Relaxed structures from a DFT study of the reaction SiH2* → SiH* + H* (decomposition of an adsorbed fragment; the group's H moves to a surface Si atom that is two bonds from its site) bridging the two atoms of one dimer (Si and Si) on otherwise clean Si0.5Ge0.5(001)-2×1, strained to the lattice of Si (−2.0%)

They can include metastable forms and reference structures, such as a clean host or a free molecule. Learned potentials proposed many of the starting structures, and made any amorphous part.

A slab (Ge55H34Si58), relaxed in r2SCAN+rVV10 with the first 64 atoms held:
147
Lattice="15.3748 0 0 0 15.3748 0 0 0 25" pbc="T T F"
H 1.922 0.803 6.033
H 5.766 0.766 6
H 9.609 0.803 6.033
H 13.453 0.766 6
H 1.922 3.04 6.033
H 9.609 3.04 6.033
H 5.766 3.078 6
H 13.453 3.078 6
H 1.922 4.647 6.033
H 5.766 4.647 6.033
H 9.609 4.61 6
H 13.453 4.61 6
H 1.922 6.884 6.033
H 5.766 6.884 6.033
H 9.609 6.921 6
H 13.453 6.921 6
H 1.922 8.453 6
H 5.766 8.453 6
H 9.609 8.453 6
H 13.453 8.491 6.033
H 13.453 10.728 6.033
H 1.922 10.765 6
H 5.766 10.765 6
H 9.609 10.765 6
H 1.922 12.335 6.033
H 5.766 12.335 6.033
H 9.609 12.297 6
H 13.453 12.335 6.033
H 1.922 14.571 6.033
H 5.766 14.571 6.033
H 9.609 14.609 6
H 13.453 14.571 6.033
Si 1.922 1.922 7.018
Ge 5.766 1.922 7.018
Si 9.609 1.922 7.018
Ge 13.453 1.922 7.018
Si 1.922 5.766 7.018
Si 5.766 5.766 7.018
Ge 9.609 5.766 7.018
Ge 13.453 5.766 7.018
Ge 1.922 9.609 7.018
Ge 5.766 9.609 7.018
Ge 9.609 9.609 7.018
Si 13.453 9.609 7.018
Si 1.922 13.453 7.018
Si 5.766 13.453 7.018
Ge 9.609 13.453 7.018
Si 13.453 13.453 7.018
Si 0 1.922 8.424
Ge 3.844 1.922 8.424
Si 7.687 1.922 8.424
Ge 11.531 1.922 8.424
Ge 0 5.766 8.424
Si 3.844 5.766 8.424
Ge 7.687 5.766 8.424
Ge 11.531 5.766 8.424
Ge 0 9.609 8.424
Si 3.844 9.609 8.424
Si 7.687 9.609 8.424
Si 11.531 9.609 8.424
Ge 0 13.453 8.424
Ge 3.844 13.453 8.424
Si 7.687 13.453 8.424
Si 11.531 13.453 8.424
Si 7.691 0.002 9.776
Si 15.343 0.028 9.807
Ge 7.624 3.817 9.838
Si 11.565 3.838 9.822
Ge 15.293 3.813 9.837
Si 3.851 3.87 9.787
Si 0.017 7.688 9.822
Ge 3.89 7.69 9.821
Ge 3.843 11.502 9.837
Si 7.668 11.531 9.786
Si 11.527 11.532 9.771
Si 15.339 11.534 9.82
Ge 3.871 0 9.866
Ge 7.709 7.712 9.854
Ge 11.573 7.716 9.854
Ge 11.579 15.343 9.863
Si 1.885 0.033 11.122
Ge 1.924 3.816 11.143
Si 1.931 7.722 11.128
Si 1.869 11.513 11.133
Si 9.6 11.526 11.09
Si 9.582 15.354 11.137
Ge 9.621 3.789 11.153
Si 9.646 7.709 11.207
Si 13.509 0 11.306
Si 13.398 3.812 11.296
Ge 5.686 3.855 11.324
Ge 13.527 7.709 11.32
Ge 5.784 11.522 11.308
Ge 13.419 11.549 11.265
Ge 5.833 15.372 11.309
Ge 5.798 7.705 11.362
Si 9.571 13.434 12.446
Si 1.922 1.887 12.51
Si 9.584 1.856 12.515
Ge 9.598 5.746 12.548
Ge 1.925 5.799 12.518
Si 1.907 9.618 12.476
Si 9.571 9.65 12.481
Ge 1.895 13.47 12.48
Si 13.43 1.914 12.689
Si 13.51 9.645 12.732
Si 13.478 13.471 12.717
Ge 5.707 1.919 12.801
Ge 13.524 5.724 12.762
Ge 5.787 5.767 12.841
Ge 5.771 13.45 12.811
Ge 5.78 9.633 12.858
Ge 11.445 1.836 14.037
Ge 0.041 2.043 14.026
Si 3.681 9.512 14.047
Ge 11.472 9.617 13.991
Si 0.108 9.711 14.016
Si 0.047 13.28 14.045
Ge 11.44 13.636 13.991
Si 3.674 1.783 14.071
Ge 7.764 2.006 14.127
Si 0.123 5.634 14.125
Ge 11.513 5.783 14.143
Si 7.857 9.739 14.084
Si 7.827 13.325 14.051
Si 3.72 13.618 14.08
Ge 7.817 5.668 14.2
Ge 3.757 5.944 14.182
Si 0.961 7.692 14.805
Ge 2.813 11.569 14.847
Si 8.699 15.335 14.82
Ge 2.816 3.843 14.915
Si 10.507 3.817 14.896
Ge 10.482 11.617 14.895
Ge 0.909 15.321 14.899
Si 10.788 7.738 15.242
Si 8.364 7.755 15.215
Si 0.513 11.496 15.536
Si 0.516 3.832 15.61
Si 3.156 7.799 15.606
Si 8.196 11.551 15.592
Ge 3.285 0.007 15.718
Ge 10.975 0.017 15.703
Ge 8.26 3.8 15.82
Si 9.564 7.802 17.207
H 9.588 6.565 18.028
H 9.609 9.034 18.032

A slab (Ge55H34Si58), relaxed in r2SCAN+rVV10 with the first 64 atoms held:
147
Lattice="15.3748 0 0 0 15.3748 0 0 0 25" pbc="T T F"
H 1.922 0.803 6.033
H 5.766 0.766 6
H 9.609 0.803 6.033
H 13.453 0.766 6
H 1.922 3.04 6.033
H 9.609 3.04 6.033
H 5.766 3.078 6
H 13.453 3.078 6
H 1.922 4.647 6.033
H 5.766 4.647 6.033
H 9.609 4.61 6
H 13.453 4.61 6
H 1.922 6.884 6.033
H 5.766 6.884 6.033
H 9.609 6.921 6
H 13.453 6.921 6
H 1.922 8.453 6
H 5.766 8.453 6
H 9.609 8.453 6
H 13.453 8.491 6.033
H 13.453 10.728 6.033
H 1.922 10.765 6
H 5.766 10.765 6
H 9.609 10.765 6
H 1.922 12.335 6.033
H 5.766 12.335 6.033
H 9.609 12.297 6
H 13.453 12.335 6.033
H 1.922 14.571 6.033
H 5.766 14.571 6.033
H 9.609 14.609 6
H 13.453 14.571 6.033
Si 1.922 1.922 7.018
Ge 5.766 1.922 7.018
Si 9.609 1.922 7.018
Ge 13.453 1.922 7.018
Si 1.922 5.766 7.018
Si 5.766 5.766 7.018
Ge 9.609 5.766 7.018
Ge 13.453 5.766 7.018
Ge 1.922 9.609 7.018
Ge 5.766 9.609 7.018
Ge 9.609 9.609 7.018
Si 13.453 9.609 7.018
Si 1.922 13.453 7.018
Si 5.766 13.453 7.018
Ge 9.609 13.453 7.018
Si 13.453 13.453 7.018
Si 0 1.922 8.424
Ge 3.844 1.922 8.424
Si 7.687 1.922 8.424
Ge 11.531 1.922 8.424
Ge 0 5.766 8.424
Si 3.844 5.766 8.424
Ge 7.687 5.766 8.424
Ge 11.531 5.766 8.424
Ge 0 9.609 8.424
Si 3.844 9.609 8.424
Si 7.687 9.609 8.424
Si 11.531 9.609 8.424
Ge 0 13.453 8.424
Ge 3.844 13.453 8.424
Si 7.687 13.453 8.424
Si 11.531 13.453 8.424
Si 7.668 0 9.79
Si 15.321 0.029 9.813
Ge 7.672 3.814 9.829
Si 11.606 3.843 9.827
Ge 15.333 3.815 9.843
Si 3.892 3.867 9.786
Ge 3.828 7.688 9.821
Si 15.34 7.687 9.828
Ge 3.878 11.504 9.833
Si 7.698 11.529 9.766
Si 11.561 11.532 9.776
Si 15.368 11.533 9.814
Ge 7.668 7.715 9.852
Ge 11.534 7.719 9.851
Ge 11.548 15.343 9.86
Ge 3.835 15.373 9.873
Si 1.851 0.029 11.147
Ge 1.979 3.815 11.144
Si 1.867 7.716 11.143
Si 1.908 11.512 11.119
Si 9.622 11.524 11.074
Ge 9.664 3.798 11.154
Si 9.596 7.723 11.199
Si 9.559 15.348 11.153
Si 13.469 0.007 11.298
Ge 5.748 3.838 11.31
Si 13.446 3.83 11.307
Ge 5.738 7.701 11.342
Ge 13.469 7.714 11.331
Ge 5.838 11.528 11.287
Ge 13.471 11.545 11.271
Ge 5.791 15.366 11.319
Si 9.594 13.409 12.448
Si 1.925 1.896 12.524
Si 9.604 1.866 12.515
Ge 1.917 5.788 12.537
Ge 9.661 5.766 12.533
Si 1.905 9.629 12.469
Si 9.64 9.662 12.477
Ge 1.909 13.448 12.493
Si 13.445 1.922 12.684
Si 13.501 13.483 12.701
Ge 5.722 1.919 12.814
Ge 13.484 5.737 12.789
Ge 5.744 5.759 12.808
Ge 5.751 9.633 12.818
Si 13.483 9.648 12.75
Ge 5.796 13.433 12.813
Ge 0.044 1.868 14.04
Si 0.1 9.547 14.003
Si 7.834 9.648 14.027
Si 3.673 9.707 14.038
Ge 11.458 9.736 14.036
Ge 11.472 13.328 13.972
Ge 7.796 1.769 14.112
Si 3.689 1.998 14.083
Ge 11.478 2.063 14.057
Ge 7.787 5.808 14.14
Si 0.093 5.912 14.123
Si 3.747 13.276 14.079
Si 7.851 13.542 14.063
Si 0.049 13.57 14.069
Ge 3.756 5.635 14.223
Ge 11.461 5.675 14.16
Si 2.798 7.699 14.817
Si 0.949 11.564 14.78
Si 8.794 11.587 14.849
Si 0.954 3.893 14.851
Ge 2.856 15.31 14.882
Ge 10.551 15.365 14.859
Ge 8.791 3.793 15.008
Si 10.918 7.738 15.201
Si 8.49 7.78 15.24
Si 0.572 7.767 15.523
Si 8.269 15.295 15.609
Si 11.094 3.825 15.678
Ge 3.22 11.489 15.666
Ge 11.073 11.562 15.708
Ge 0.476 15.372 15.689
Ge 3.212 3.741 15.756
Si 9.738 7.81 17.196
H 9.688 6.571 18.012
H 9.714 9.039 18.027

A slab (Ge55H34Si58), relaxed in r2SCAN+rVV10 with the first 64 atoms held:
147
Lattice="15.3748 0 0 0 15.3748 0 0 0 25" pbc="T T F"
H 1.922 0.803 6.033
H 5.766 0.766 6
H 9.609 0.803 6.033
H 13.453 0.766 6
H 1.922 3.04 6.033
H 9.609 3.04 6.033
H 5.766 3.078 6
H 13.453 3.078 6
H 1.922 4.647 6.033
H 5.766 4.647 6.033
H 9.609 4.61 6
H 13.453 4.61 6
H 1.922 6.884 6.033
H 5.766 6.884 6.033
H 9.609 6.921 6
H 13.453 6.921 6
H 1.922 8.453 6
H 5.766 8.453 6
H 9.609 8.453 6
H 13.453 8.491 6.033
H 13.453 10.728 6.033
H 1.922 10.765 6
H 5.766 10.765 6
H 9.609 10.765 6
H 1.922 12.335 6.033
H 5.766 12.335 6.033
H 9.609 12.297 6
H 13.453 12.335 6.033
H 1.922 14.571 6.033
H 5.766 14.571 6.033
H 9.609 14.609 6
H 13.453 14.571 6.033
Si 1.922 1.922 7.018
Ge 5.766 1.922 7.018
Si 9.609 1.922 7.018
Ge 13.453 1.922 7.018
Si 1.922 5.766 7.018
Si 5.766 5.766 7.018
Ge 9.609 5.766 7.018
Ge 13.453 5.766 7.018
Ge 1.922 9.609 7.018
Ge 5.766 9.609 7.018
Ge 9.609 9.609 7.018
Si 13.453 9.609 7.018
Si 1.922 13.453 7.018
Si 5.766 13.453 7.018
Ge 9.609 13.453 7.018
Si 13.453 13.453 7.018
Si 0 1.922 8.424
Ge 3.844 1.922 8.424
Si 7.687 1.922 8.424
Ge 11.531 1.922 8.424
Ge 0 5.766 8.424
Si 3.844 5.766 8.424
Ge 7.687 5.766 8.424
Ge 11.531 5.766 8.424
Ge 0 9.609 8.424
Si 3.844 9.609 8.424
Si 7.687 9.609 8.424
Si 11.531 9.609 8.424
Ge 0 13.453 8.424
Ge 3.844 13.453 8.424
Si 7.687 13.453 8.424
Si 11.531 13.453 8.424
Si 7.674 0.003 9.785
Si 15.322 0.028 9.811
Ge 7.659 3.819 9.838
Si 11.584 3.844 9.841
Ge 15.327 3.811 9.843
Si 3.886 3.866 9.782
Ge 3.835 7.687 9.818
Ge 11.543 7.721 9.845
Si 15.354 7.688 9.816
Ge 3.862 11.506 9.821
Si 7.708 11.519 9.784
Si 11.553 11.526 9.789
Si 15.361 11.537 9.811
Ge 3.835 0 9.876
Ge 7.668 7.714 9.851
Ge 11.558 15.344 9.861
Si 1.849 0.029 11.15
Ge 1.975 3.811 11.142
Si 1.876 7.713 11.138
Si 1.899 11.514 11.114
Si 9.628 11.516 11.129
Si 9.563 15.366 11.144
Ge 9.637 3.779 11.187
Si 9.605 7.714 11.19
Ge 5.801 0.012 11.311
Si 13.48 0.01 11.3
Ge 5.727 3.834 11.311
Si 13.438 3.805 11.302
Ge 5.741 7.686 11.341
Ge 13.487 7.718 11.307
Ge 5.819 11.534 11.261
Ge 13.467 11.57 11.273
Si 9.645 13.438 12.447
Si 1.929 1.896 12.528
Ge 1.923 5.788 12.533
Ge 9.622 5.789 12.544
Si 1.906 9.628 12.454
Si 9.634 9.6 12.539
Ge 1.902 13.444 12.494
Si 9.624 1.85 12.556
Si 13.421 1.912 12.703
Ge 13.516 5.733 12.737
Si 13.516 9.655 12.713
Si 13.473 13.496 12.722
Ge 5.752 1.917 12.826
Ge 5.77 5.753 12.81
Ge 5.716 9.643 12.777
Ge 5.763 13.442 12.776
Ge 0.037 1.868 14.034
Si 0.112 9.554 13.989
Si 3.662 9.71 14.028
Si 7.758 9.664 14.033
Ge 11.534 9.708 14.048
Si 7.82 13.469 14.017
Ge 11.444 13.505 14.013
Ge 11.452 1.863 14.07
Si 3.704 2.001 14.077
Ge 11.505 5.669 14.088
Si 0.097 5.909 14.112
Si 3.738 13.28 14.077
Si 0.037 13.58 14.069
Ge 7.802 2.045 14.173
Ge 3.771 5.632 14.213
Ge 7.795 5.637 14.161
Si 8.824 0.026 14.836
Si 0.954 3.888 14.844
Si 2.802 7.692 14.805
Si 0.946 11.579 14.774
Si 8.849 11.568 14.828
Ge 2.861 15.321 14.882
Si 8.314 7.709 15.157
Si 11.013 7.692 15.16
Si 10.825 3.778 15.34
Si 0.571 7.769 15.508
Ge 11.111 11.608 15.613
Ge 0.481 0.004 15.686
Ge 3.215 3.745 15.748
Ge 3.219 11.489 15.662
Ge 11.084 15.339 15.669
Ge 8.367 3.849 15.803
H 11.568 3.783 16.636
Si 9.662 7.91 17
H 9.679 9.421 17.081

A slab (Ge55H34Si58), relaxed in r2SCAN+rVV10 with the first 64 atoms held:
147
Lattice="15.3748 0 0 0 15.3748 0 0 0 25" pbc="T T F"
H 1.922 0.803 6.033
H 5.766 0.766 6
H 9.609 0.803 6.033
H 13.453 0.766 6
H 1.922 3.04 6.033
H 9.609 3.04 6.033
H 5.766 3.078 6
H 13.453 3.078 6
H 1.922 4.647 6.033
H 5.766 4.647 6.033
H 9.609 4.61 6
H 13.453 4.61 6
H 1.922 6.884 6.033
H 5.766 6.884 6.033
H 9.609 6.921 6
H 13.453 6.921 6
H 1.922 8.453 6
H 5.766 8.453 6
H 9.609 8.453 6
H 13.453 8.491 6.033
H 13.453 10.728 6.033
H 1.922 10.765 6
H 5.766 10.765 6
H 9.609 10.765 6
H 1.922 12.335 6.033
H 5.766 12.335 6.033
H 9.609 12.297 6
H 13.453 12.335 6.033
H 1.922 14.571 6.033
H 5.766 14.571 6.033
H 9.609 14.609 6
H 13.453 14.571 6.033
Si 1.922 1.922 7.018
Ge 5.766 1.922 7.018
Si 9.609 1.922 7.018
Ge 13.453 1.922 7.018
Si 1.922 5.766 7.018
Si 5.766 5.766 7.018
Ge 9.609 5.766 7.018
Ge 13.453 5.766 7.018
Ge 1.922 9.609 7.018
Ge 5.766 9.609 7.018
Ge 9.609 9.609 7.018
Si 13.453 9.609 7.018
Si 1.922 13.453 7.018
Si 5.766 13.453 7.018
Ge 9.609 13.453 7.018
Si 13.453 13.453 7.018
Si 0 1.922 8.424
Ge 3.844 1.922 8.424
Si 7.687 1.922 8.424
Ge 11.531 1.922 8.424
Ge 0 5.766 8.424
Si 3.844 5.766 8.424
Ge 7.687 5.766 8.424
Ge 11.531 5.766 8.424
Ge 0 9.609 8.424
Si 3.844 9.609 8.424
Si 7.687 9.609 8.424
Si 11.531 9.609 8.424
Ge 0 13.453 8.424
Ge 3.844 13.453 8.424
Si 7.687 13.453 8.424
Si 11.531 13.453 8.424
Si 7.668 0.001 9.794
Si 15.325 0.027 9.809
Ge 7.663 3.819 9.837
Si 11.596 3.85 9.833
Ge 15.337 3.813 9.84
Si 3.893 3.864 9.783
Ge 3.827 7.688 9.813
Ge 11.536 7.721 9.846
Si 15.347 7.688 9.818
Ge 3.87 11.506 9.826
Si 7.704 11.522 9.779
Si 11.555 11.527 9.784
Si 15.365 11.534 9.812
Ge 3.842 0 9.876
Ge 7.667 7.713 9.853
Ge 11.545 15.343 9.863
Si 1.853 0.031 11.144
Ge 1.982 3.812 11.144
Si 1.869 7.717 11.137
Si 1.903 11.515 11.116
Si 9.626 11.518 11.109
Ge 9.654 3.799 11.172
Si 9.601 7.727 11.198
Si 9.557 15.36 11.161
Ge 5.795 0.009 11.329
Si 13.473 -0.001 11.288
Ge 5.734 3.826 11.316
Si 13.447 3.816 11.295
Ge 5.731 7.691 11.331
Ge 13.477 7.717 11.311
Ge 5.826 11.542 11.275
Ge 13.469 11.551 11.27
Si 1.929 1.895 12.526
Si 9.569 1.878 12.529
Ge 1.924 5.791 12.53
Si 1.896 9.63 12.46
Si 9.621 9.625 12.526
Ge 1.905 13.45 12.49
Si 9.59 13.418 12.463
Ge 9.642 5.795 12.552
Si 13.452 1.908 12.669
Ge 13.514 5.734 12.747
Si 13.491 9.647 12.732
Si 13.494 13.484 12.706
Ge 5.762 1.921 12.847
Ge 5.759 5.758 12.794
Ge 5.712 9.637 12.777
Ge 5.787 13.439 12.807
Ge 0.042 1.86 14.037
Ge 11.474 1.981 14.011
Si 0.098 9.543 13.996
Si 7.752 9.637 14.026
Si 3.659 9.709 14.027
Ge 11.492 9.687 14.05
Ge 11.471 13.306 13.988
Si 3.703 1.998 14.075
Ge 7.777 5.68 14.142
Ge 11.512 5.702 14.116
Si 0.1 5.906 14.111
Si 3.741 13.28 14.075
Si 7.834 13.536 14.067
Si 0.047 13.569 14.067
Ge 7.832 1.913 14.168
Ge 3.77 5.633 14.21
Si 0.957 3.884 14.841
Si 2.8 7.692 14.805
Si 0.946 11.562 14.774
Si 8.749 11.564 14.838
Ge 2.859 15.318 14.881
Ge 10.504 15.328 14.868
Si 8.325 7.71 15.187
Si 10.969 7.701 15.214
Si 10.795 3.816 15.354
Si 0.57 7.761 15.513
Si 8.228 15.331 15.564
Ge 3.215 3.742 15.744
Ge 8.344 3.828 15.672
Ge 3.217 11.489 15.659
Ge 11.027 11.527 15.691
Ge 0.477 15.368 15.688
H 11.522 3.753 16.655
Si 9.632 7.792 17.091
H 9.657 9.309 17.179

A slab (Ge55H36Si58), relaxed in r2SCAN+rVV10 with the first 64 atoms held:
149
Lattice="15.3748 0 0 0 15.3748 0 0 0 25" pbc="T T F"
H 1.922 0.803 6.033
H 5.766 0.766 6
H 9.609 0.803 6.033
H 13.453 0.766 6
H 1.922 3.04 6.033
H 9.609 3.04 6.033
H 5.766 3.078 6
H 13.453 3.078 6
H 1.922 4.647 6.033
H 5.766 4.647 6.033
H 9.609 4.61 6
H 13.453 4.61 6
H 1.922 6.884 6.033
H 5.766 6.884 6.033
H 9.609 6.921 6
H 13.453 6.921 6
H 1.922 8.453 6
H 5.766 8.453 6
H 9.609 8.453 6
H 13.453 8.491 6.033
H 13.453 10.728 6.033
H 1.922 10.765 6
H 5.766 10.765 6
H 9.609 10.765 6
H 1.922 12.335 6.033
H 5.766 12.335 6.033
H 9.609 12.297 6
H 13.453 12.335 6.033
H 1.922 14.571 6.033
H 5.766 14.571 6.033
H 9.609 14.609 6
H 13.453 14.571 6.033
Si 1.922 1.922 7.018
Ge 5.766 1.922 7.018
Si 9.609 1.922 7.018
Ge 13.453 1.922 7.018
Si 1.922 5.766 7.018
Si 5.766 5.766 7.018
Ge 9.609 5.766 7.018
Ge 13.453 5.766 7.018
Ge 1.922 9.609 7.018
Ge 5.766 9.609 7.018
Ge 9.609 9.609 7.018
Si 13.453 9.609 7.018
Si 1.922 13.453 7.018
Si 5.766 13.453 7.018
Ge 9.609 13.453 7.018
Si 13.453 13.453 7.018
Si 0 1.922 8.424
Ge 3.844 1.922 8.424
Si 7.687 1.922 8.424
Ge 11.531 1.922 8.424
Ge 0 5.766 8.424
Si 3.844 5.766 8.424
Ge 7.687 5.766 8.424
Ge 11.531 5.766 8.424
Ge 0 9.609 8.424
Si 3.844 9.609 8.424
Si 7.687 9.609 8.424
Si 11.531 9.609 8.424
Ge 0 13.453 8.424
Ge 3.844 13.453 8.424
Si 7.687 13.453 8.424
Si 11.531 13.453 8.424
Si 7.67 0 9.792
Si 15.324 0.027 9.81
Ge 7.662 3.815 9.827
Si 11.6 3.844 9.821
Ge 15.333 3.815 9.843
Si 3.892 3.867 9.786
Ge 3.833 7.688 9.822
Ge 11.534 7.72 9.849
Si 15.345 7.688 9.825
Ge 3.877 11.504 9.833
Si 7.699 11.529 9.769
Si 11.559 11.532 9.778
Si 15.365 11.533 9.816
Ge 7.674 7.714 9.856
Ge 11.545 15.342 9.86
Ge 3.838 15.373 9.873
Si 1.852 0.026 11.146
Ge 1.979 3.814 11.145
Ge 9.658 3.809 11.141
Si 1.871 7.715 11.142
Si 1.906 11.51 11.119
Si 9.622 11.525 11.081
Si 9.604 7.719 11.206
Si 9.561 15.355 11.161
Si 13.47 0.001 11.29
Ge 5.741 3.836 11.315
Si 13.439 3.829 11.299
Ge 5.741 7.695 11.345
Ge 13.473 7.72 11.322
Ge 5.836 11.527 11.288
Ge 13.466 11.544 11.276
Ge 5.792 15.369 11.321
Si 1.923 1.893 12.521
Si 9.568 1.885 12.5
Ge 1.917 5.787 12.539
Ge 9.624 5.765 12.53
Si 1.904 9.627 12.467
Si 9.636 9.66 12.482
Ge 1.908 13.446 12.494
Si 9.592 13.413 12.458
Si 13.452 1.917 12.667
Si 13.498 13.484 12.706
Ge 5.729 1.915 12.821
Ge 13.495 5.741 12.77
Ge 5.752 5.758 12.816
Ge 5.75 9.632 12.815
Si 13.479 9.646 12.753
Ge 5.793 13.433 12.813
Ge 0.041 1.869 14.036
Ge 11.462 1.97 13.995
Si 0.099 9.551 14
Si 7.828 9.642 14.032
Si 3.672 9.702 14.035
Ge 11.453 9.734 14.042
Ge 11.473 13.311 13.99
Ge 7.81 1.824 14.107
Si 3.689 1.992 14.077
Ge 11.46 5.749 14.111
Ge 7.804 5.759 14.127
Si 0.091 5.919 14.124
Si 3.745 13.273 14.082
Si 7.845 13.535 14.073
Si 0.047 13.574 14.071
Ge 3.76 5.632 14.223
Si 0.951 3.897 14.843
Si 2.798 7.694 14.817
Si 0.948 11.568 14.78
Si 8.786 11.579 14.86
Ge 2.852 15.308 14.881
Ge 10.498 15.323 14.87
Si 8.445 7.756 15.239
Si 10.874 7.753 15.213
Si 10.848 3.823 15.347
Ge 8.423 3.791 15.404
Si 0.571 7.773 15.522
Si 8.225 15.319 15.594
Ge 0.472 0.001 15.689
Ge 3.206 3.736 15.749
Ge 3.218 11.484 15.664
Ge 11.068 11.549 15.716
H 11.464 3.739 16.702
H 7.885 3.786 16.842
Si 9.684 7.785 17.201
H 9.66 6.536 18.004
H 9.671 9.003 18.049

A slab (Ge55H34Si58), relaxed in r2SCAN+rVV10 with the first 64 atoms held:
147
Lattice="15.3748 0 0 0 15.3748 0 0 0 25" pbc="T T F"
H 1.922 0.803 6.033
H 5.766 0.766 6
H 9.609 0.803 6.033
H 13.453 0.766 6
H 1.922 3.04 6.033
H 9.609 3.04 6.033
H 5.766 3.078 6
H 13.453 3.078 6
H 1.922 4.647 6.033
H 5.766 4.647 6.033
H 9.609 4.61 6
H 13.453 4.61 6
H 1.922 6.884 6.033
H 5.766 6.884 6.033
H 9.609 6.921 6
H 13.453 6.921 6
H 1.922 8.453 6
H 5.766 8.453 6
H 9.609 8.453 6
H 13.453 8.491 6.033
H 13.453 10.728 6.033
H 1.922 10.765 6
H 5.766 10.765 6
H 9.609 10.765 6
H 1.922 12.335 6.033
H 5.766 12.335 6.033
H 9.609 12.297 6
H 13.453 12.335 6.033
H 1.922 14.571 6.033
H 5.766 14.571 6.033
H 9.609 14.609 6
H 13.453 14.571 6.033
Si 1.922 1.922 7.018
Ge 5.766 1.922 7.018
Si 9.609 1.922 7.018
Ge 13.453 1.922 7.018
Si 1.922 5.766 7.018
Si 5.766 5.766 7.018
Ge 9.609 5.766 7.018
Ge 13.453 5.766 7.018
Ge 1.922 9.609 7.018
Ge 5.766 9.609 7.018
Ge 9.609 9.609 7.018
Si 13.453 9.609 7.018
Si 1.922 13.453 7.018
Si 5.766 13.453 7.018
Ge 9.609 13.453 7.018
Si 13.453 13.453 7.018
Si 0 1.922 8.424
Ge 3.844 1.922 8.424
Si 7.687 1.922 8.424
Ge 11.531 1.922 8.424
Ge 0 5.766 8.424
Si 3.844 5.766 8.424
Ge 7.687 5.766 8.424
Ge 11.531 5.766 8.424
Ge 0 9.609 8.424
Si 3.844 9.609 8.424
Si 7.687 9.609 8.424
Si 11.531 9.609 8.424
Ge 0 13.453 8.424
Ge 3.844 13.453 8.424
Si 7.687 13.453 8.424
Si 11.531 13.453 8.424
Si 7.67 0.001 9.793
Si 15.325 0.027 9.809
Ge 7.664 3.816 9.831
Si 11.597 3.846 9.828
Ge 15.333 3.815 9.842
Si 3.892 3.867 9.786
Ge 3.827 7.688 9.817
Ge 11.534 7.72 9.849
Si 15.345 7.688 9.822
Ge 3.875 11.505 9.83
Si 7.704 11.525 9.775
Si 11.557 11.529 9.782
Si 15.366 11.534 9.814
Ge 7.67 7.714 9.854
Ge 11.547 15.343 9.86
Ge 3.837 15.373 9.873
Si 1.852 0.026 11.146
Ge 1.979 3.813 11.144
Si 1.869 7.714 11.14
Si 1.906 11.512 11.117
Si 9.626 11.516 11.1
Ge 9.655 3.808 11.158
Si 9.601 7.727 11.204
Si 9.561 15.356 11.161
Si 13.474 0 11.287
Ge 5.74 3.835 11.316
Si 13.442 3.827 11.3
Ge 5.733 7.697 11.335
Ge 13.476 7.723 11.316
Ge 5.833 11.532 11.282
Ge 13.469 11.549 11.272
Ge 5.792 15.37 11.32
Si 1.925 1.893 12.522
Si 9.576 1.884 12.515
Ge 1.919 5.788 12.537
Ge 9.637 5.778 12.54
Si 1.901 9.627 12.463
Si 9.632 9.64 12.518
Ge 1.908 13.446 12.494
Si 9.594 13.415 12.458
Si 13.458 1.913 12.666
Si 13.483 9.65 12.744
Si 13.498 13.486 12.705
Ge 5.73 1.914 12.822
Ge 13.502 5.745 12.761
Ge 5.749 5.764 12.805
Ge 5.735 9.633 12.799
Ge 5.791 13.434 12.809
Ge 0.044 1.869 14.037
Ge 11.477 1.967 14.005
Si 0.099 9.552 13.995
Si 7.788 9.625 14.039
Si 3.666 9.704 14.03
Ge 11.475 13.301 13.987
Ge 7.803 1.822 14.121
Si 3.69 1.993 14.077
Ge 7.787 5.779 14.129
Ge 11.484 5.761 14.118
Si 0.093 5.919 14.121
Ge 11.479 9.703 14.058
Si 3.745 13.274 14.08
Si 7.843 13.525 14.063
Si 0.048 13.576 14.071
Ge 3.761 5.633 14.22
Si 0.953 3.897 14.843
Si 2.796 7.694 14.813
Si 0.948 11.569 14.778
Si 8.767 11.56 14.848
Ge 2.857 15.309 14.884
Ge 10.506 15.317 14.867
Si 10.856 3.831 15.338
Si 10.93 7.74 15.269
Si 8.387 7.752 15.284
Ge 8.418 3.808 15.414
Si 0.568 7.774 15.519
Si 8.229 15.305 15.586
Ge 0.475 0.001 15.69
Ge 3.209 3.738 15.748
Ge 3.219 11.485 15.663
Ge 11.043 11.536 15.711
H 11.478 3.75 16.689
Si 9.671 7.789 17.223
H 9.677 9.305 17.317
